Relaxed structures from a DFT study of Pb on W's site in free-standing monolayer 2H-WS2

They can include metastable forms and reference structures, such as a clean host or a free molecule. Learned potentials proposed many of the starting structures, and made any amorphous part.

A slab (PbS72W35, charge +2, net moment 2 μB), relaxed in r2SCAN+rVV10:
108
Lattice="19.0199 0 0 -9.5099 16.4717 0 0 0 19" pbc="T T F"
S 6.353 1.835 7.934
S 9.509 1.832 7.931
S 12.675 1.834 7.937
S 0.005 2.101 7.903
S 4.768 4.584 7.934
S 7.93 4.575 7.935
S 11.093 4.572 7.939
S 14.255 4.569 7.937
S -1.604 4.686 7.91
S 1.61 4.682 7.915
S -3.183 7.339 7.936
S 3.177 7.345 7.931
S 6.344 7.314 7.933
S 9.508 7.31 7.936
S 12.673 7.313 7.932
S -0.003 7.362 7.934
S -4.747 10.047 7.932
S 4.734 10.042 7.933
S 7.919 10.044 7.935
S 11.092 10.046 7.936
S -1.587 10.07 7.93
S 1.574 10.068 7.932
S -6.28 12.747 7.918
S 6.257 12.73 7.918
S -3.147 12.793 7.934
S -0.008 12.803 7.93
S 3.129 12.786 7.935
S -7.737 15.446 7.909
S 7.685 15.411 7.904
S -4.67 15.529 7.916
S 4.643 15.51 7.912
S -1.567 15.551 7.932
S 1.558 15.55 7.937
S 3.171 1.837 7.957
S 15.885 1.806 7.969
S 9.5 12.8 7.958
W 9.504 0.005 9.502
Pb 19 0.004 9.494
W 7.933 2.746 9.501
W 11.089 2.739 9.502
W 14.263 2.741 9.503
W 4.771 2.756 9.5
W -1.606 2.927 9.502
W 1.635 2.906 9.499
W 0 5.546 9.501
W 3.188 5.53 9.501
W 6.346 5.492 9.501
W 9.509 5.487 9.502
W 12.678 5.491 9.502
W 15.833 5.515 9.502
W 4.757 8.23 9.502
W 7.923 8.223 9.502
W 11.094 8.221 9.502
W 14.253 8.231 9.502
W -1.592 8.257 9.502
W 1.586 8.253 9.502
W 6.31 10.939 9.503
W 12.695 10.949 9.501
W -3.164 10.968 9.501
W -0.008 10.98 9.502
W 3.151 10.964 9.503
W 9.504 10.955 9.502
W -7.834 13.62 9.5
W 7.809 13.598 9.502
W -4.721 13.702 9.5
W -1.575 13.72 9.501
W 1.559 13.714 9.503
W 4.702 13.691 9.503
W -6.203 16.436 9.499
W 6.167 16.391 9.503
W -3.137 16.467 9.5
W 3.135 16.467 9.503
S 3.171 1.836 11.042
S 15.885 1.806 11.036
S 9.502 12.8 11.045
S 6.352 1.835 11.066
S 9.508 1.832 11.072
S 12.675 1.834 11.068
S 0.006 2.097 11.094
S 4.768 4.583 11.067
S 7.929 4.575 11.067
S 11.092 4.572 11.065
S 14.255 4.57 11.068
S -1.603 4.686 11.093
S 1.611 4.68 11.087
S -3.183 7.339 11.068
S 3.177 7.344 11.072
S 6.344 7.313 11.07
S 9.509 7.31 11.068
S 12.673 7.314 11.072
S -0.003 7.361 11.069
S -4.747 10.047 11.07
S 4.734 10.041 11.073
S 7.92 10.044 11.069
S 11.092 10.047 11.067
S -1.587 10.07 11.074
S 1.573 10.067 11.073
S -6.28 12.749 11.083
S 6.259 12.731 11.088
S -3.148 12.794 11.067
S -0.01 12.803 11.074
S 3.128 12.786 11.071
S -7.739 15.449 11.087
S 7.69 15.413 11.097
S -4.672 15.529 11.083
S 4.644 15.51 11.094
S -1.569 15.552 11.07
S 1.557 15.551 11.069

A slab (PbS72W35, charge +2), relaxed in r2SCAN+rVV10:
108
Lattice="19.0199 0 0 -9.5099 16.4717 0 0 0 19" pbc="T T F"
S 6.354 1.843 7.941
S 9.521 1.833 7.932
S 12.693 1.829 7.935
S 0.083 2.15 7.895
S 4.778 4.597 7.934
S 7.941 4.572 7.936
S 11.105 4.567 7.94
S 14.271 4.561 7.935
S -1.587 4.671 7.923
S 1.634 4.729 7.917
S -3.178 7.335 7.938
S 6.349 7.314 7.936
S 9.519 7.305 7.937
S 12.682 7.307 7.932
S -0.004 7.376 7.931
S 3.179 7.362 7.929
S -4.75 10.048 7.935
S 4.721 10.034 7.929
S 7.917 10.033 7.934
S 11.088 10.045 7.941
S -1.594 10.076 7.931
S 1.563 10.076 7.932
S 6.229 12.689 7.917
S -6.286 12.754 7.917
S -3.158 12.802 7.939
S -0.015 12.811 7.931
S 3.118 12.784 7.931
S 7.685 15.321 7.894
S -7.771 15.466 7.919
S -4.68 15.535 7.917
S 4.668 15.506 7.923
S -1.569 15.558 7.935
S 1.566 15.553 7.938
S 3.18 1.833 7.965
S 15.903 1.797 7.958
S 9.51 12.8 7.965
W 6.368 0.001 9.503
W 9.509 0.009 9.503
Pb 18.933 0.046 9.496
W 7.946 2.745 9.503
W 11.106 2.734 9.503
W 14.28 2.735 9.502
W 4.769 2.77 9.502
W -1.583 2.891 9.501
W 1.636 2.95 9.501
W -3.177 5.508 9.502
W 6.358 5.491 9.503
W 9.519 5.483 9.503
W 12.694 5.484 9.503
W 0.015 5.569 9.502
W 3.208 5.558 9.503
W 4.756 8.233 9.503
W 7.932 8.217 9.503
W 11.104 8.215 9.503
W 14.255 8.228 9.503
W -1.592 8.261 9.503
W 1.584 8.264 9.503
W 6.299 10.911 9.503
W -3.17 10.972 9.503
W -0.017 10.989 9.503
W 3.143 10.965 9.503
W 9.494 10.955 9.502
W 12.691 10.954 9.503
W -7.832 13.624 9.501
W 7.77 13.576 9.501
W -4.736 13.714 9.502
W -1.579 13.727 9.503
W 1.557 13.716 9.503
W 4.692 13.671 9.502
W -6.206 16.44 9.501
W 6.212 16.393 9.501
W 3.149 16.466 9.502
S 3.179 1.833 11.038
S 15.903 1.797 11.045
S 9.51 12.801 11.038
S 6.353 1.843 11.064
S 9.522 1.833 11.074
S 12.694 1.829 11.07
S 0.082 2.147 11.105
S 4.778 4.596 11.071
S 7.941 4.572 11.07
S 11.106 4.567 11.065
S 14.271 4.561 11.07
S -1.586 4.67 11.08
S 1.633 4.728 11.087
S -3.178 7.334 11.068
S 6.349 7.314 11.07
S 9.519 7.305 11.069
S 12.682 7.306 11.074
S -0.005 7.375 11.075
S 3.179 7.362 11.077
S -4.751 10.048 11.071
S 4.722 10.035 11.077
S 7.917 10.033 11.071
S 11.088 10.045 11.064
S -1.594 10.076 11.076
S 1.563 10.076 11.074
S 6.23 12.69 11.087
S -6.287 12.755 11.087
S -3.158 12.802 11.067
S -0.015 12.811 11.075
S 3.118 12.785 11.075
S 7.688 15.323 11.106
S -7.774 15.468 11.08
S -4.681 15.536 11.087
S 4.67 15.507 11.081
S -1.569 15.559 11.071
S 1.567 15.553 11.068

A slab (PbS72W35, net moment 2 μB), relaxed in r2SCAN+rVV10:
108
Lattice="19.0199 0 0 -9.5099 16.4717 0 0 0 19" pbc="T T F"
S 6.364 1.835 7.937
S 9.514 1.834 7.934
S 12.671 1.83 7.936
S 0.039 2.056 7.919
S 4.771 4.593 7.937
S 7.934 4.581 7.934
S 11.096 4.577 7.936
S 14.261 4.572 7.937
S -1.597 4.658 7.916
S 1.615 4.675 7.921
S -3.178 7.335 7.932
S 3.174 7.347 7.927
S 6.346 7.322 7.934
S 9.512 7.321 7.936
S 12.676 7.318 7.933
S -0.003 7.352 7.932
S 4.726 10.041 7.93
S -4.746 10.051 7.932
S -1.588 10.064 7.928
S 1.567 10.063 7.928
S 7.921 10.059 7.936
S 11.09 10.064 7.937
S 6.237 12.725 7.916
S -6.273 12.759 7.916
S -3.143 12.792 7.932
S -0.011 12.796 7.928
S 3.116 12.78 7.929
S 7.636 15.391 7.887
S -7.706 15.477 7.918
S -4.651 15.532 7.921
S -1.559 15.546 7.927
S 1.549 15.543 7.93
S 4.627 15.509 7.916
S 3.198 1.846 7.958
S 15.867 1.809 7.967
S 9.501 12.837 7.967
W 9.506 -0.002 9.499
W 11.094 2.746 9.499
W 14.259 2.74 9.499
W 4.779 2.758 9.499
W 7.939 2.753 9.499
W -1.597 2.883 9.5
W 1.648 2.884 9.499
W -3.179 5.517 9.499
W 0.003 5.539 9.499
W 3.188 5.543 9.499
W 6.354 5.498 9.498
W 9.514 5.493 9.498
W 12.679 5.492 9.499
W -1.592 8.249 9.499
W 4.752 8.232 9.499
W 7.926 8.234 9.499
W 11.096 8.234 9.499
W 14.26 8.233 9.498
W 1.584 8.251 9.499
W 6.3 10.937 9.499
W -6.321 10.959 9.499
W -3.161 10.968 9.499
W -0.011 10.974 9.499
W 3.142 10.96 9.499
W 9.503 10.979 9.499
W -7.811 13.647 9.499
W 7.774 13.608 9.5
W -4.71 13.704 9.499
W -1.572 13.718 9.499
W 1.553 13.711 9.499
W 4.679 13.682 9.5
W 6.161 16.399 9.5
Pb 9.458 16.439 9.498
W -6.186 16.456 9.499
W -3.114 16.461 9.499
W 3.111 16.458 9.5
S 3.199 1.846 11.041
S 15.866 1.81 11.033
S 9.502 12.836 11.033
S 6.364 1.835 11.06
S 9.514 1.834 11.064
S 12.671 1.83 11.063
S 0.039 2.055 11.079
S 4.771 4.593 11.06
S 7.935 4.581 11.063
S 11.096 4.577 11.061
S 14.261 4.572 11.061
S -1.597 4.659 11.083
S 1.615 4.675 11.077
S -3.179 7.336 11.065
S 3.174 7.347 11.07
S 6.346 7.321 11.064
S 9.512 7.321 11.061
S 12.676 7.318 11.064
S -0.003 7.352 11.065
S 4.726 10.04 11.069
S -4.746 10.05 11.065
S -1.588 10.064 11.069
S 1.567 10.063 11.069
S 7.921 10.058 11.062
S 11.091 10.064 11.061
S 6.236 12.724 11.083
S -6.273 12.759 11.082
S -3.144 12.792 11.066
S -0.011 12.796 11.069
S 3.116 12.779 11.07
S 7.637 15.392 11.113
S -7.706 15.477 11.08
S -4.651 15.532 11.077
S -1.559 15.546 11.071
S 1.548 15.543 11.069
S 4.626 15.51 11.084

A slab (PbS72W35), relaxed in r2SCAN+rVV10:
108
Lattice="19.0199 0 0 -9.5099 16.4717 0 0 0 19" pbc="T T F"
S 6.348 1.832 7.94
S 9.509 1.832 7.936
S 12.663 1.827 7.936
S 0.041 2.1 7.914
S 4.761 4.58 7.94
S 7.926 4.576 7.937
S 11.091 4.576 7.937
S 14.254 4.574 7.94
S -1.602 4.664 7.922
S 1.611 4.714 7.908
S -3.182 7.339 7.932
S 6.342 7.318 7.935
S 9.509 7.316 7.937
S 12.672 7.316 7.934
S -0.007 7.364 7.932
S 3.175 7.356 7.93
S -4.745 10.046 7.932
S 4.726 10.045 7.929
S -1.586 10.065 7.929
S 1.57 10.069 7.929
S 7.914 10.052 7.936
S 11.09 10.056 7.941
S 6.248 12.729 7.923
S -6.271 12.752 7.923
S -3.136 12.783 7.932
S -0.005 12.796 7.929
S 3.123 12.784 7.929
S 7.679 15.415 7.925
S -7.67 15.456 7.914
S -4.622 15.509 7.909
S -1.552 15.543 7.93
S 1.553 15.541 7.929
S 4.637 15.517 7.922
S 3.145 1.815 7.982
S 15.854 1.831 7.961
S 9.513 12.812 7.96
W 4.755 2.745 9.5
W 7.929 2.747 9.5
W 11.089 2.746 9.5
W 14.251 2.738 9.5
W -1.63 2.881 9.5
W 1.603 2.952 9.5
W -3.183 5.525 9.5
W 3.186 5.548 9.5
W 6.344 5.493 9.5
W 9.508 5.489 9.5
W 12.673 5.492 9.5
W 0.004 5.555 9.5
W 4.753 8.237 9.5
W 7.923 8.229 9.5
W 11.093 8.228 9.5
W 14.257 8.231 9.5
W -1.596 8.254 9.5
W 1.584 8.259 9.5
W 6.298 10.936 9.5
W -6.316 10.951 9.501
W -3.159 10.962 9.501
W -0.008 10.976 9.5
W 3.144 10.965 9.5
W 9.498 10.971 9.501
W -7.831 13.618 9.501
W 7.802 13.618 9.501
W -4.697 13.696 9.5
W -1.565 13.713 9.5
W 1.559 13.712 9.5
W 4.685 13.686 9.501
W -6.151 16.383 9.5
W 6.184 16.417 9.501
W -3.112 16.456 9.5
W 0.001 16.468 9.5
W 3.11 16.457 9.5
Pb 9.487 16.456 9.502
S 3.145 1.816 11.018
S 15.854 1.832 11.04
S 9.514 12.812 11.041
S 6.348 1.832 11.06
S 9.509 1.832 11.065
S 12.663 1.827 11.064
S 0.041 2.1 11.086
S 4.761 4.58 11.06
S 7.926 4.576 11.063
S 11.091 4.576 11.063
S 14.255 4.574 11.06
S -1.601 4.664 11.078
S 1.611 4.713 11.092
S -3.182 7.339 11.069
S 6.342 7.318 11.065
S 9.508 7.316 11.063
S 12.672 7.315 11.066
S -0.007 7.364 11.068
S 3.175 7.356 11.07
S -4.745 10.046 11.069
S 4.726 10.045 11.071
S -1.586 10.065 11.072
S 1.57 10.068 11.072
S 7.914 10.052 11.065
S 11.09 10.056 11.06
S 6.248 12.729 11.079
S -6.271 12.752 11.078
S -3.136 12.783 11.069
S -0.005 12.796 11.072
S 3.123 12.784 11.072
S 7.678 15.415 11.078
S -7.669 15.456 11.087
S -4.622 15.509 11.092
S -1.552 15.543 11.071
S 1.553 15.541 11.072
S 4.637 15.517 11.079

A slab (PbS72W35, charge +1, net moment 1 μB), relaxed in r2SCAN+rVV10:
108
Lattice="19.0199 0 0 -9.5099 16.4717 0 0 0 19" pbc="T T F"
S 6.35 1.834 7.936
S 9.507 1.834 7.934
S 12.664 1.834 7.937
S -0.004 2.073 7.907
S 4.764 4.581 7.936
S 7.926 4.576 7.937
S 11.088 4.577 7.937
S 14.251 4.582 7.937
S -1.609 4.672 7.916
S 1.603 4.671 7.916
S -3.18 7.342 7.933
S 3.176 7.341 7.933
S 6.342 7.317 7.934
S 9.507 7.315 7.937
S 12.673 7.317 7.934
S -0.002 7.356 7.934
S -4.741 10.046 7.933
S 4.737 10.047 7.933
S -1.581 10.067 7.931
S 1.578 10.067 7.931
S 7.922 10.052 7.937
S 11.094 10.052 7.937
S -6.267 12.742 7.918
S 6.264 12.744 7.917
S -3.138 12.789 7.934
S -0.002 12.802 7.931
S 3.135 12.791 7.935
S -7.706 15.43 7.904
S 7.705 15.435 7.906
S -4.658 15.523 7.917
S -1.562 15.549 7.932
S 1.559 15.55 7.933
S 4.654 15.524 7.917
S 3.165 1.828 7.961
S 15.848 1.828 7.962
S 9.507 12.812 7.961
W 9.508 0.003 9.501
W 7.929 2.746 9.501
W 11.085 2.747 9.501
W 4.767 2.751 9.5
W 14.247 2.752 9.501
W -1.627 2.896 9.5
W 1.621 2.896 9.5
W -3.188 5.526 9.501
W -0.003 5.54 9.501
W 3.183 5.525 9.501
W 6.343 5.494 9.501
W 9.507 5.489 9.501
W 12.671 5.494 9.501
W 4.757 8.232 9.502
W 7.921 8.228 9.502
W 11.093 8.228 9.501
W 14.259 8.232 9.501
W -1.591 8.252 9.501
W 1.586 8.252 9.501
W -6.318 10.947 9.501
W 6.314 10.949 9.502
W -3.157 10.966 9.501
W -0.002 10.979 9.501
W 3.154 10.967 9.502
W 9.508 10.964 9.501
W -7.815 13.616 9.501
W 7.811 13.616 9.501
W -4.709 13.697 9.501
W -1.569 13.718 9.501
W 1.565 13.718 9.501
W 4.707 13.699 9.501
W -6.189 16.425 9.5
W 6.184 16.427 9.501
W -3.13 16.465 9.501
W 3.126 16.465 9.501
Pb 9.511 16.464 9.499
S 3.165 1.827 11.039
S 15.848 1.828 11.04
S 9.507 12.813 11.041
S 6.35 1.834 11.065
S 9.507 1.834 11.068
S 12.664 1.834 11.066
S -0.004 2.072 11.093
S 4.763 4.58 11.065
S 7.926 4.576 11.065
S 11.088 4.576 11.066
S 14.251 4.582 11.066
S -1.609 4.672 11.085
S 1.603 4.671 11.085
S -3.18 7.342 11.07
S 3.176 7.341 11.069
S 6.342 7.317 11.069
S 9.507 7.315 11.066
S 12.673 7.317 11.068
S -0.002 7.355 11.068
S -4.741 10.046 11.069
S 4.737 10.047 11.07
S -1.581 10.067 11.072
S 1.577 10.067 11.072
S 7.922 10.052 11.066
S 11.094 10.052 11.066
S -6.267 12.742 11.084
S 6.264 12.744 11.085
S -3.138 12.79 11.068
S -0.002 12.802 11.071
S 3.135 12.791 11.068
S -7.707 15.431 11.096
S 7.706 15.435 11.095
S -4.658 15.523 11.084
S -1.563 15.55 11.069
S 1.558 15.55 11.07
S 4.655 15.524 11.085

A slab (PbS72W35, charge +1, net moment 3 μB), relaxed in r2SCAN+rVV10:
108
Lattice="19.0199 0 0 -9.5099 16.4717 0 0 0 19" pbc="T T F"
S 6.348 1.833 7.935
S 9.507 1.832 7.932
S 12.665 1.833 7.936
S -0.005 2.075 7.905
S 4.762 4.58 7.934
S 7.925 4.575 7.934
S 11.088 4.575 7.935
S 14.251 4.58 7.935
S -1.61 4.671 7.916
S 1.603 4.67 7.916
S -3.181 7.341 7.931
S 3.174 7.34 7.931
S 6.341 7.316 7.931
S 9.507 7.314 7.934
S 12.672 7.316 7.932
S -0.003 7.356 7.932
S -4.743 10.046 7.931
S 4.737 10.046 7.931
S -1.582 10.067 7.929
S 1.576 10.067 7.929
S 7.921 10.051 7.935
S 11.093 10.051 7.935
S -6.269 12.742 7.916
S 6.263 12.743 7.917
S -3.141 12.79 7.933
S -0.003 12.802 7.93
S 3.135 12.79 7.933
S -7.712 15.429 7.903
S 7.706 15.431 7.905
S -4.663 15.523 7.916
S -1.565 15.549 7.932
S 1.558 15.55 7.932
S 4.656 15.524 7.917
S 3.164 1.826 7.961
S 15.849 1.826 7.962
S 9.507 12.812 7.961
W 9.506 0.002 9.5
W 7.928 2.745 9.499
W 11.085 2.745 9.5
W 4.766 2.751 9.499
W 14.247 2.752 9.501
W -1.626 2.895 9.501
W 1.619 2.893 9.5
W -3.189 5.525 9.5
W -0.003 5.541 9.5
W 3.182 5.524 9.499
W 6.342 5.493 9.498
W 9.507 5.488 9.499
W 12.671 5.493 9.499
W 4.756 8.231 9.499
W 7.921 8.226 9.499
W 11.093 8.226 9.499
W 14.257 8.231 9.499
W -1.592 8.252 9.499
W 1.585 8.252 9.499
W -6.319 10.947 9.5
W 6.313 10.947 9.5
W -3.159 10.966 9.5
W -0.003 10.979 9.499
W 3.153 10.967 9.5
W 9.507 10.962 9.5
W -7.816 13.616 9.501
W 7.81 13.616 9.501
W -4.713 13.697 9.5
W -1.571 13.718 9.5
W 1.564 13.718 9.5
W 4.706 13.698 9.501
W -6.193 16.426 9.501
W 6.186 16.426 9.501
W -3.134 16.464 9.5
W 3.127 16.465 9.501
Pb 9.509 16.467 9.497
S 3.165 1.827 11.04
S 15.848 1.827 11.04
S 9.507 12.811 11.041
S 6.348 1.834 11.064
S 9.506 1.833 11.067
S 12.664 1.834 11.065
S -0.004 2.073 11.095
S 4.763 4.58 11.064
S 7.925 4.575 11.063
S 11.087 4.576 11.063
S 14.25 4.581 11.065
S -1.609 4.672 11.084
S 1.603 4.67 11.084
S -3.181 7.341 11.068
S 3.175 7.34 11.067
S 6.341 7.316 11.066
S 9.507 7.314 11.063
S 12.672 7.316 11.066
S -0.003 7.356 11.066
S -4.743 10.045 11.068
S 4.736 10.045 11.068
S -1.582 10.067 11.07
S 1.576 10.067 11.069
S 7.921 10.05 11.064
S 11.092 10.05 11.064
S -6.269 12.742 11.084
S 6.263 12.742 11.084
S -3.141 12.79 11.067
S -0.003 12.802 11.07
S 3.134 12.79 11.067
S -7.714 15.431 11.097
S 7.709 15.433 11.096
S -4.663 15.523 11.084
S -1.565 15.55 11.068
S 1.558 15.55 11.069
S 4.656 15.523 11.085

A slab (PbS72W35, charge +1, net moment 3 μB), relaxed in HSE06:
108
Lattice="18.9535 0 0 -9.4768 16.4142 0 0 0 19" pbc="T T F"
S 6.331 1.829 7.941
S 9.477 1.828 7.938
S 12.623 1.829 7.94
S 0 2.065 7.913
S 4.75 4.568 7.94
S 7.902 4.561 7.941
S 11.053 4.561 7.941
S 14.204 4.568 7.94
S -1.6 4.656 7.92
S 1.601 4.656 7.92
S -3.166 7.317 7.937
S 0.001 7.331 7.938
S 3.167 7.317 7.937
S 6.322 7.293 7.938
S 9.477 7.29 7.941
S 12.632 7.293 7.938
S -4.722 10.013 7.937
S -1.573 10.034 7.935
S 1.574 10.034 7.935
S 4.723 10.013 7.937
S 7.896 10.017 7.941
S 11.058 10.017 7.941
S -6.244 12.7 7.92
S -3.127 12.748 7.938
S 3.128 12.748 7.938
S 6.245 12.7 7.92
S 0.001 12.76 7.935
S -7.687 15.381 7.913
S 7.688 15.381 7.913
S -4.644 15.472 7.92
S -1.556 15.497 7.937
S 1.557 15.497 7.937
S 4.645 15.472 7.92
S 3.16 1.824 7.966
S 15.794 1.824 7.966
S 9.477 12.765 7.967
Pb 0.001 0 9.499
W 9.477 0.004 9.501
W 4.756 2.745 9.501
W 7.905 2.738 9.501
W 11.05 2.738 9.501
W 14.199 2.745 9.501
W -1.618 2.887 9.5
W 1.619 2.887 9.5
W -3.173 5.508 9.501
W 0 5.522 9.501
W 3.174 5.508 9.501
W 6.324 5.476 9.501
W 9.477 5.471 9.501
W 12.63 5.476 9.501
W -1.582 8.225 9.501
W 1.583 8.225 9.501
W 4.742 8.205 9.501
W 7.897 8.199 9.501
W 11.058 8.199 9.501
W 14.212 8.205 9.501
W -6.293 10.911 9.501
W -3.144 10.931 9.501
W 0.001 10.942 9.501
W 3.146 10.931 9.501
W 6.294 10.911 9.501
W 9.477 10.923 9.501
W -7.785 13.569 9.501
W 7.786 13.569 9.5
W -4.693 13.652 9.501
W -1.562 13.672 9.501
W 1.563 13.672 9.501
W 4.695 13.653 9.501
W -6.167 16.372 9.501
W -3.119 16.408 9.501
W 3.12 16.408 9.501
W 6.168 16.372 9.5
S 3.16 1.824 11.034
S 15.794 1.824 11.034
S 9.477 12.765 11.035
S 6.331 1.829 11.061
S 9.477 1.828 11.063
S 12.623 1.829 11.061
S 0 2.064 11.087
S 4.75 4.567 11.061
S 7.902 4.561 11.06
S 11.053 4.561 11.06
S 14.204 4.567 11.061
S -1.6 4.656 11.081
S 1.601 4.655 11.081
S -3.166 7.317 11.064
S 0.001 7.331 11.063
S 3.167 7.317 11.064
S 6.322 7.293 11.063
S 9.477 7.29 11.06
S 12.632 7.292 11.063
S -4.722 10.013 11.064
S -1.573 10.034 11.066
S 1.574 10.034 11.066
S 4.723 10.013 11.064
S 7.896 10.017 11.061
S 11.058 10.017 11.061
S -6.244 12.7 11.081
S -3.127 12.748 11.063
S 3.128 12.748 11.063
S 6.245 12.7 11.081
S 0.001 12.76 11.066
S -7.688 15.381 11.087
S 7.689 15.382 11.087
S -4.644 15.472 11.081
S -1.556 15.497 11.064
S 1.557 15.497 11.064
S 4.645 15.472 11.081

A slab (PbS72W35, charge +1, net moment 1 μB), relaxed in HSE06:
108
Lattice="18.9535 0 0 -9.4768 16.4142 0 0 0 19" pbc="T T F"
S 6.331 1.829 7.94
S 9.477 1.828 7.938
S 12.622 1.829 7.94
S 0 2.063 7.913
S 4.75 4.568 7.94
S 7.901 4.562 7.94
S 11.052 4.562 7.94
S 14.204 4.568 7.94
S -1.6 4.655 7.92
S 1.6 4.655 7.92
S -3.166 7.317 7.936
S 0 7.331 7.938
S 3.167 7.317 7.936
S 6.322 7.293 7.938
S 9.477 7.291 7.94
S 12.632 7.293 7.938
S -4.722 10.013 7.937
S -1.573 10.034 7.935
S 1.574 10.034 7.935
S 4.723 10.013 7.936
S 7.896 10.017 7.94
S 11.059 10.017 7.94
S -6.244 12.7 7.921
S -3.126 12.748 7.938
S 3.128 12.748 7.938
S 6.245 12.701 7.92
S 0.001 12.759 7.935
S -7.685 15.38 7.912
S 7.69 15.383 7.913
S -4.643 15.471 7.921
S -1.555 15.497 7.937
S 1.557 15.497 7.936
S 4.645 15.472 7.92
S 3.161 1.824 7.966
S 15.792 1.825 7.965
S 9.477 12.765 7.966
W 9.477 0.004 9.5
W 4.756 2.745 9.5
W 7.905 2.738 9.5
W 11.049 2.738 9.5
W 14.198 2.746 9.5
W -1.621 2.886 9.5
W 1.619 2.887 9.5
W -3.174 5.508 9.5
W 0 5.521 9.5
W 3.174 5.508 9.5
W 6.324 5.476 9.5
W 9.477 5.471 9.5
W 12.63 5.476 9.5
W -1.582 8.224 9.5
W 1.583 8.225 9.5
W 4.742 8.205 9.5
W 7.896 8.199 9.5
W 11.058 8.199 9.5
W 14.212 8.205 9.5
W -6.293 10.911 9.5
W -3.144 10.93 9.5
W 0.001 10.942 9.5
W 3.146 10.931 9.5
W 6.294 10.912 9.5
W 9.477 10.923 9.5
W -7.786 13.569 9.5
W 7.787 13.568 9.5
W -4.693 13.652 9.5
W -1.561 13.672 9.5
W 1.563 13.672 9.5
W 4.695 13.653 9.5
Pb -9.473 16.412 9.499
W -6.167 16.372 9.5
W -3.118 16.408 9.5
W 3.12 16.409 9.5
W 6.167 16.375 9.5
S 3.16 1.824 11.034
S 15.792 1.825 11.035
S 9.477 12.765 11.034
S 6.331 1.829 11.06
S 9.477 1.828 11.063
S 12.622 1.829 11.06
S 0 2.062 11.086
S 4.75 4.568 11.06
S 7.901 4.562 11.06
S 11.052 4.562 11.06
S 14.204 4.568 11.06
S -1.6 4.655 11.08
S 1.6 4.655 11.08
S -3.166 7.317 11.064
S 0 7.331 11.062
S 3.167 7.317 11.064
S 6.322 7.293 11.063
S 9.477 7.291 11.06
S 12.632 7.293 11.063
S -4.722 10.013 11.064
S -1.573 10.034 11.066
S 1.574 10.034 11.066
S 4.723 10.013 11.064
S 7.896 10.017 11.06
S 11.059 10.017 11.06
S -6.244 12.7 11.08
S -3.126 12.748 11.063
S 3.128 12.748 11.063
S 6.246 12.701 11.08
S 0.001 12.759 11.066
S -7.685 15.38 11.088
S 7.69 15.383 11.086
S -4.643 15.472 11.08
S -1.555 15.497 11.064
S 1.557 15.497 11.064
S 4.645 15.472 11.08

A slab (PbS72W35, charge +1, net moment 1 μB), relaxed in HSE06:
108
Lattice="18.9535 0 0 -9.4768 16.4142 0 0 0 19" pbc="T T F"
S 6.331 1.829 7.939
S 9.477 1.828 7.937
S 12.623 1.828 7.94
S 0.001 2.068 7.912
S 4.75 4.568 7.939
S 7.902 4.561 7.94
S 11.053 4.561 7.94
S 14.205 4.567 7.94
S -1.6 4.656 7.92
S 1.601 4.656 7.92
S -3.166 7.318 7.936
S 0 7.332 7.937
S 3.166 7.318 7.936
S 6.322 7.292 7.937
S 9.477 7.29 7.94
S 12.632 7.293 7.937
S -4.723 10.014 7.936
S -1.574 10.035 7.934
S 1.574 10.035 7.934
S 4.723 10.013 7.936
S 7.895 10.016 7.94
S 11.058 10.016 7.94
S -6.246 12.702 7.921
S -3.128 12.749 7.938
S 3.128 12.748 7.938
S 6.245 12.7 7.921
S 0 12.76 7.935
S -7.692 15.383 7.915
S 7.689 15.381 7.914
S -4.646 15.472 7.92
S -1.557 15.497 7.936
S 1.556 15.497 7.937
S 4.644 15.471 7.921
S 3.161 1.825 7.965
S 15.795 1.823 7.967
S 9.477 12.763 7.966
Pb -0.004 0.004 9.5
W 9.476 0.004 9.5
W 4.756 2.746 9.499
W 7.905 2.738 9.5
W 11.049 2.738 9.5
W 14.199 2.745 9.5
W -1.618 2.887 9.5
W 1.62 2.886 9.5
W -3.174 5.509 9.5
W 0.001 5.524 9.499
W 3.174 5.508 9.499
W 6.324 5.476 9.499
W 9.477 5.471 9.499
W 12.63 5.476 9.5
W -1.583 8.225 9.5
W 1.583 8.225 9.499
W 4.742 8.205 9.499
W 7.897 8.199 9.499
W 11.058 8.199 9.5
W 14.212 8.205 9.5
W -6.293 10.912 9.5
W -3.145 10.931 9.5
W 0 10.943 9.5
W 3.145 10.931 9.5
W 6.293 10.91 9.5
W 9.477 10.922 9.5
W -7.788 13.568 9.501
W 7.788 13.567 9.501
W -4.695 13.653 9.5
W -1.563 13.672 9.5
W 1.562 13.672 9.5
W 4.694 13.652 9.501
W -6.168 16.374 9.5
W -3.12 16.408 9.5
W 3.119 16.408 9.501
W 6.166 16.371 9.501
S 3.162 1.825 11.035
S 15.795 1.823 11.034
S 9.477 12.763 11.035
S 6.331 1.829 11.06
S 9.477 1.828 11.062
S 12.623 1.829 11.06
S 0.001 2.068 11.088
S 4.75 4.568 11.059
S 7.902 4.561 11.059
S 11.053 4.561 11.059
S 14.205 4.568 11.06
S -1.6 4.657 11.079
S 1.601 4.656 11.079
S -3.166 7.318 11.063
S 0 7.332 11.062
S 3.166 7.318 11.063
S 6.322 7.292 11.062
S 9.477 7.29 11.059
S 12.632 7.292 11.062
S -4.723 10.013 11.064
S -1.574 10.034 11.065
S 1.574 10.034 11.065
S 4.722 10.012 11.064
S 7.895 10.015 11.06
S 11.059 10.016 11.06
S -6.246 12.701 11.08
S -3.128 12.749 11.062
S 3.127 12.748 11.063
S 6.245 12.699 11.08
S 0 12.76 11.065
S -7.691 15.384 11.087
S 7.689 15.381 11.088
S -4.646 15.473 11.08
S -1.557 15.497 11.064
S 1.556 15.497 11.064
S 4.644 15.471 11.081
